Relaxed surfaces of SrRhIrOs2B4 (P2)

Miller indices refer to the conventional cell with roughly a = 7.6 Å, b = 4.0 Å, c = 7.6 Å, beta = 90.0°. A slab's termination, or an adsorbate's site, needn't be the most stable one. Unless it was free, the lattice is the bulk crystal's, which may come from another functional.

A (10-1) slab (32 B, 8 Ir, 16 Os, 8 Rh and 8 Sr atoms), relaxed in r2SCAN:
72
Lattice="7.9336 0 0 0 10.8082 0 0 0 26.1959" pbc="T T F"
Sr 7.738 0.023 7.714
Sr 1.897 5.348 7.711
B 3.498 2.707 8.544
B 7.496 2.826 8.481
B 2.455 8.19 8.629
B 6.443 8.106 8.729
Os 1.517 2.512 9.096
Os 5.524 2.547 9.088
Rh 0.495 7.927 9.077
Rh 4.417 7.942 9.072
B 5.532 0.647 9.91
B 1.538 0.658 10.091
B 4.42 6.052 10.05
Ir 3.528 4.102 10.196
Ir 7.522 4.121 10.207
B 0.465 6.07 10.186
Os 2.427 9.53 10.214
Os 6.383 9.502 10.251
B 5.527 4.716 10.523
Os 6.408 6.723 10.498
B 4.409 10.165 10.544
Ir 3.538 1.323 10.578
Os 2.446 6.758 10.555
B 0.429 10.151 10.65
Ir 7.502 1.33 10.656
B 1.583 4.762 10.727
Os 5.518 2.907 11.746
Os 1.559 2.914 11.785
Rh 0.441 8.345 11.837
Rh 4.385 8.346 11.818
B 3.525 2.449 12.436
B 2.405 7.756 12.432
B 6.374 7.769 12.37
B 7.487 2.46 12.46
Sr 5.899 0 13.083
Sr 0.066 5.413 13.131
Sr 4.033 5.388 13.065
Sr 1.933 10.801 13.113
B 3.52 8.341 13.736
B 2.407 3.032 13.826
B 6.371 3.046 13.764
B 7.492 8.352 13.76
Rh 0.418 2.455 14.378
Rh 4.408 2.456 14.359
Os 1.551 7.895 14.45
Os 5.525 7.888 14.411
B 4.396 0.651 15.546
B 5.55 6.039 15.469
Ir 3.535 9.472 15.54
Os 6.413 4.044 15.641
Ir 7.505 9.479 15.617
B 0.443 0.636 15.652
Os 2.441 4.078 15.698
B 1.56 6.085 15.673
Os 2.416 1.299 15.944
Os 6.394 1.271 15.982
B 4.432 4.731 16.01
Ir 3.555 6.68 15.989
Ir 7.495 6.7 16
B 0.453 4.75 16.145
B 5.505 10.144 16.105
B 1.565 10.154 16.285
Rh 0.45 2.859 17.123
Rh 4.462 2.874 17.119
Os 1.557 8.254 17.108
Os 5.484 8.29 17.1
B 2.476 2.696 17.467
B 6.422 2.611 17.567
B 3.529 7.976 17.715
B 7.465 8.095 17.652
Sr 5.864 5.454 18.485
Sr 3.772 10.778 18.482

A (10-1) slab (16 B, 4 Ir, 8 Os, 4 Rh and 4 Sr atoms), relaxed in r2SCAN with the first 14 atoms held:
36
Lattice="3.9668 0 0 0 10.8082 0 0 0 25.1513" pbc="T T F"
B 1.567 0.658 11.384
Ir 3.542 4.079 11.5
B 0.442 6.055 11.487
Os 2.42 9.48 11.538
Ir 3.542 1.322 11.937
Os 2.42 6.729 11.899
B 0.442 10.154 11.95
B 1.567 4.743 12.053
Os 1.559 2.897 13.103
Rh 0.428 8.307 13.098
B 2.405 7.76 13.737
B 3.53 2.449 13.778
Sr 3.964 5.401 14.418
Sr 1.935 10.805 14.418
Rh 0.422 2.919 7.852
Os 1.592 8.317 7.876
B 2.405 2.594 8.438
B 3.55 7.988 8.405
Sr 3.859 0.033 8.834
Sr 2.022 5.472 8.85
B 3.555 3.006 9.698
B 2.395 8.468 9.721
Os 1.566 2.493 10.313
Rh 0.416 7.874 10.334
B 2.404 3.016 15.112
B 3.539 8.353 15.083
Rh 0.433 2.466 15.692
Os 1.572 7.889 15.729
B 1.609 6.031 16.84
Ir 3.542 9.548 16.801
B 0.451 0.661 16.909
Os 2.462 4.032 16.919
Ir 3.57 6.691 17.135
Os 2.443 1.341 17.18
B 0.466 4.748 17.249
B 1.578 10.167 17.215

A (101) slab (32 B, 8 Ir, 16 Os, 8 Rh and 8 Sr atoms), relaxed in r2SCAN:
72
Lattice="7.9336 0 0 0 10.7959 0 0 0 26.2082" pbc="T T F"
Sr 0.112 5.379 7.712
Sr 5.857 10.792 7.714
B 5.49 2.797 8.545
B 0.439 8.18 8.522
B 1.516 2.66 8.639
B 4.445 8.089 8.573
Ir 3.537 2.511 9.1
Ir 7.453 2.5 9.089
Os 2.424 7.932 9.103
Os 6.417 7.903 9.112
B 2.408 6.028 9.869
B 3.522 0.625 10.031
B 6.401 6.055 10.077
B 7.48 0.645 10.162
Os 1.567 4.081 10.216
Os 5.527 4.113 10.197
Rh 0.422 9.511 10.215
Rh 4.405 9.489 10.227
Os 1.546 1.299 10.53
B 3.536 4.734 10.541
Os 5.512 1.329 10.6
Rh 0.441 6.702 10.649
Rh 4.397 6.697 10.576
B 2.411 10.097 10.58
B 7.52 4.74 10.662
B 6.361 10.126 10.728
Os 2.428 8.288 11.741
Ir 3.556 2.955 11.819
Ir 7.501 2.95 11.833
Os 6.394 8.289 11.777
B 1.572 2.354 12.405
B 0.451 7.867 12.449
B 4.416 7.869 12.433
B 5.539 2.349 12.47
Sr 7.846 0.008 13.13
Sr 1.95 5.399 13.086
Sr 5.917 5.397 13.122
Sr 3.879 10.788 13.078
B 1.572 8.447 13.739
B 0.449 2.927 13.775
B 4.418 2.929 13.759
B 5.538 8.442 13.803
Os 2.427 2.507 14.431
Ir 3.535 7.846 14.375
Ir 7.523 7.841 14.389
Os 6.395 2.508 14.467
B 2.394 0.67 15.48
B 3.553 6.056 15.546
B 6.378 0.699 15.628
Rh 0.431 4.099 15.632
Rh 4.408 4.094 15.56
Os 1.545 9.466 15.608
B 7.503 6.062 15.667
Os 5.513 9.497 15.678
Rh 0.438 1.307 15.981
Rh 4.388 1.285 15.993
Os 1.561 6.683 16.011
Os 5.533 6.715 15.992
B 3.513 10.151 16.047
B 2.434 4.741 16.131
B 7.489 10.171 16.177
B 6.374 4.767 16.339
Os 2.45 2.893 17.096
Os 6.39 2.864 17.105
Ir 3.486 8.296 17.119
Ir 7.503 8.285 17.108
B 0.478 2.707 17.635
B 5.483 8.136 17.569
B 4.406 2.616 17.686
B 1.523 7.999 17.664
Sr 1.89 0.004 18.495
Sr 4.079 5.417 18.496

A (100) slab (32 B, 8 Ir, 16 Os, 8 Rh and 8 Sr atoms), relaxed in r2SCAN:
72
Lattice="7.6358 0 0 0 7.9336 0 0 0 30.681" pbc="T T F"
Sr 3.848 2.231 7.773
Rh 1.007 3.526 8.721
Rh 1.034 7.509 8.703
Os 6.816 1.515 8.967
B 6.155 3.513 9.015
Os 6.799 5.517 8.995
B 6.071 7.487 8.993
B 1.262 1.56 9.393
B 1.2 5.53 9.451
B 2.559 0.415 9.838
B 2.566 4.402 9.785
B 5.535 2.394 10.323
Ir 4.628 4.368 10.329
B 5.424 6.373 10.274
Ir 4.617 0.437 10.365
Os 2.69 2.413 10.687
Os 2.712 6.367 10.653
Sr 7.627 7.925 11.542
Sr 0.001 3.99 11.565
Os 4.935 2.404 12.352
Os 4.923 6.368 12.361
Ir 2.993 0.421 12.644
B 2.127 2.391 12.741
Ir 3.006 4.374 12.651
B 2.133 6.351 12.691
B 5.092 0.429 13.153
B 5.098 4.403 13.159
B 6.444 1.558 13.667
B 6.443 5.528 13.672
B 1.615 7.479 14.04
B 1.622 3.522 14.062
Os 0.838 1.539 14.243
Os 0.842 5.511 14.236
Rh 6.501 3.535 14.51
Rh 6.501 7.503 14.509
Sr 3.817 2.015 15.341
Sr 3.81 5.982 15.34
Rh 1.127 3.536 16.172
Rh 1.126 7.502 16.171
Os 6.786 1.544 16.445
Os 6.789 5.506 16.438
B 6.012 3.512 16.641
B 6.005 7.489 16.619
B 1.185 1.562 17.009
B 1.183 5.525 17.014
B 2.529 0.436 17.522
B 2.535 4.396 17.528
B 5.501 6.357 17.94
Ir 4.622 0.407 18.03
B 5.494 2.384 17.99
Ir 4.634 4.388 18.037
Os 2.704 2.402 18.321
Os 2.692 6.371 18.329
Sr 7.626 0.023 19.116
Sr 0 3.958 19.139
Os 4.916 2.4 20.028
Os 4.937 6.38 19.995
Ir 3.01 4.404 20.316
Ir 2.999 0.401 20.352
B 2.203 2.406 20.407
B 2.092 6.361 20.358
B 5.068 4.382 20.843
B 5.061 0.435 20.896
B 6.427 1.563 21.23
B 6.365 5.527 21.288
Os 0.828 1.55 21.686
B 1.557 3.52 21.688
Os 0.811 5.482 21.714
B 1.472 7.48 21.666
Rh 6.593 3.542 21.978
Rh 6.62 7.493 21.96
Sr 3.779 6.198 22.908

A (001) slab (32 B, 8 Ir, 16 Os, 8 Rh and 8 Sr atoms), relaxed in r2SCAN:
72
Lattice="7.6405 0 0 0 7.9336 0 0 0 30.6716" pbc="T T F"
Sr 3.855 1.762 7.755
Ir 0.956 0.455 8.78
Ir 0.956 4.415 8.788
B 6.17 4.41 8.94
B 6.194 0.454 8.961
Os 6.82 2.43 8.986
Os 6.796 6.383 9.011
B 1.31 2.426 9.332
B 1.245 6.396 9.409
B 2.555 3.555 9.847
B 2.557 7.517 9.816
B 5.529 1.565 10.33
B 5.431 5.517 10.279
Rh 4.646 7.529 10.317
Rh 4.64 3.53 10.364
Os 2.736 5.52 10.635
Os 2.715 1.546 10.678
Sr 7.635 3.957 11.56
Sr 0.002 7.899 11.573
Os 4.923 1.548 12.346
Os 4.914 5.517 12.348
Rh 2.991 3.543 12.633
Rh 3 7.522 12.642
B 2.141 1.573 12.712
B 2.154 5.547 12.661
B 5.105 3.534 13.124
B 5.109 7.494 13.13
B 6.428 2.399 13.661
B 6.428 6.364 13.66
B 1.647 4.414 14.042
B 1.654 0.438 14.061
Os 0.842 2.411 14.222
Os 0.845 6.372 14.213
Ir 6.5 0.425 14.521
Ir 6.501 4.392 14.52
Sr 3.827 2.044 15.337
Sr 3.822 6.01 15.335
Ir 1.148 0.425 16.152
Ir 1.149 4.392 16.151
Os 6.807 6.378 16.45
Os 6.804 2.405 16.458
B 6.002 0.447 16.63
B 5.995 4.404 16.611
B 1.222 2.397 17.012
B 1.221 6.366 17.011
B 2.54 3.527 17.542
B 2.544 7.5 17.548
B 5.495 1.58 18.01
Rh 4.649 3.555 18.029
B 5.508 5.54 17.96
Rh 4.658 7.51 18.039
Os 2.735 1.55 18.323
Os 2.726 5.515 18.326
Sr 0.007 3.932 19.098
Sr 0.014 7.924 19.112
Os 4.913 1.553 20.037
Os 4.934 5.513 19.994
B 2.12 5.532 20.342
Rh 3.01 7.496 20.308
B 2.219 1.55 20.393
Rh 3.003 3.562 20.355
B 5.095 7.522 20.824
B 5.093 3.55 20.856
B 6.404 2.429 21.263
B 6.339 6.393 21.34
B 1.48 0.443 21.732
Os 0.853 2.416 21.661
B 1.455 4.421 21.711
Os 0.83 6.397 21.686
Ir 6.693 0.448 21.884
Ir 6.693 4.422 21.892
Sr 3.794 5.729 22.917

A (30-1) slab (40 B, 10 Ir, 20 Os, 10 Rh and 10 Sr atoms), relaxed in r2SCAN:
90
Lattice="3.9668 0 0 0 24.1563 0 0 0 26.5656" pbc="T T F"
B 3.533 19.767 7.952
B 0.467 23.475 8.002
B 2.456 7.714 8.117
B 1.525 11.504 8.095
Sr 3.742 16.907 8.202
Os 2.454 24.146 8.186
Sr 2.028 4.77 8.27
Ir 3.492 12.111 8.288
Rh 0.434 1.891 8.504
Rh 0.462 7.688 8.573
Os 1.531 13.975 8.559
Os 1.554 19.778 8.581
B 0.447 10.317 8.831
Os 2.431 9.634 8.891
Ir 3.551 21.693 8.869
B 1.575 22.424 8.933
B 2.396 1.757 9.277
B 3.513 13.961 9.258
B 3.543 2.956 10.047
B 2.383 15.109 10.064
B 1.57 18.475 10.168
B 0.458 6.494 10.319
Os 2.441 7.298 10.398
Ir 3.545 19.377 10.507
Rh 0.435 9.277 10.845
Os 1.555 21.295 10.811
Os 1.568 2.843 10.905
Rh 0.415 14.906 10.947
Sr 0.066 24.129 10.887
Sr 1.861 12.064 10.95
Ir 3.545 4.762 11.206
Os 2.425 16.835 11.257
B 0.443 17.611 11.315
B 1.571 5.582 11.41
B 2.412 9.064 11.601
B 3.535 21.199 11.623
B 2.405 22.345 12.501
B 3.535 10.157 12.557
B 1.582 1.642 12.665
B 0.437 13.775 12.821
Ir 3.56 2.493 12.867
Os 2.418 14.561 12.879
Os 1.569 4.436 13.19
Rh 0.43 16.509 13.206
Sr 3.966 7.244 13.283
Sr 1.874 19.322 13.283
Os 1.569 10.052 13.375
Rh 0.43 22.135 13.36
B 0.437 0.712 13.745
Ir 3.56 11.995 13.698
Os 2.418 24.083 13.686
B 1.582 12.845 13.9
B 3.535 4.33 14.009
B 2.405 16.299 14.065
B 3.535 17.445 14.943
B 2.412 5.424 14.964
B 1.571 8.906 15.155
B 0.443 21.033 15.251
Os 2.425 21.809 15.309
Ir 3.545 9.726 15.36
Sr 1.861 2.424 15.616
Rh 0.415 23.738 15.619
Rh 0.435 5.211 15.721
Os 1.568 11.645 15.66
Sr 0.066 14.515 15.679
Os 1.555 17.348 15.755
Ir 3.545 19.267 16.059
Os 2.441 7.189 16.168
B 0.458 7.993 16.247
B 1.57 20.169 16.397
B 3.543 11.531 16.518
B 2.383 23.535 16.502
B 3.513 0.527 17.307
B 2.396 12.731 17.289
B 1.575 16.22 17.633
B 0.447 4.171 17.735
Os 2.431 4.854 17.674
Ir 3.551 16.951 17.697
Os 1.531 0.513 18.007
Rh 0.462 6.8 17.993
Os 1.554 18.866 17.984
Rh 0.434 12.596 18.061
Ir 3.492 2.376 18.278
Sr 2.028 9.718 18.296
B 2.456 6.774 18.449
Os 2.454 14.498 18.379
Sr 3.742 21.737 18.364
B 1.525 2.983 18.47
B 0.467 15.169 18.564
B 3.533 18.876 18.614
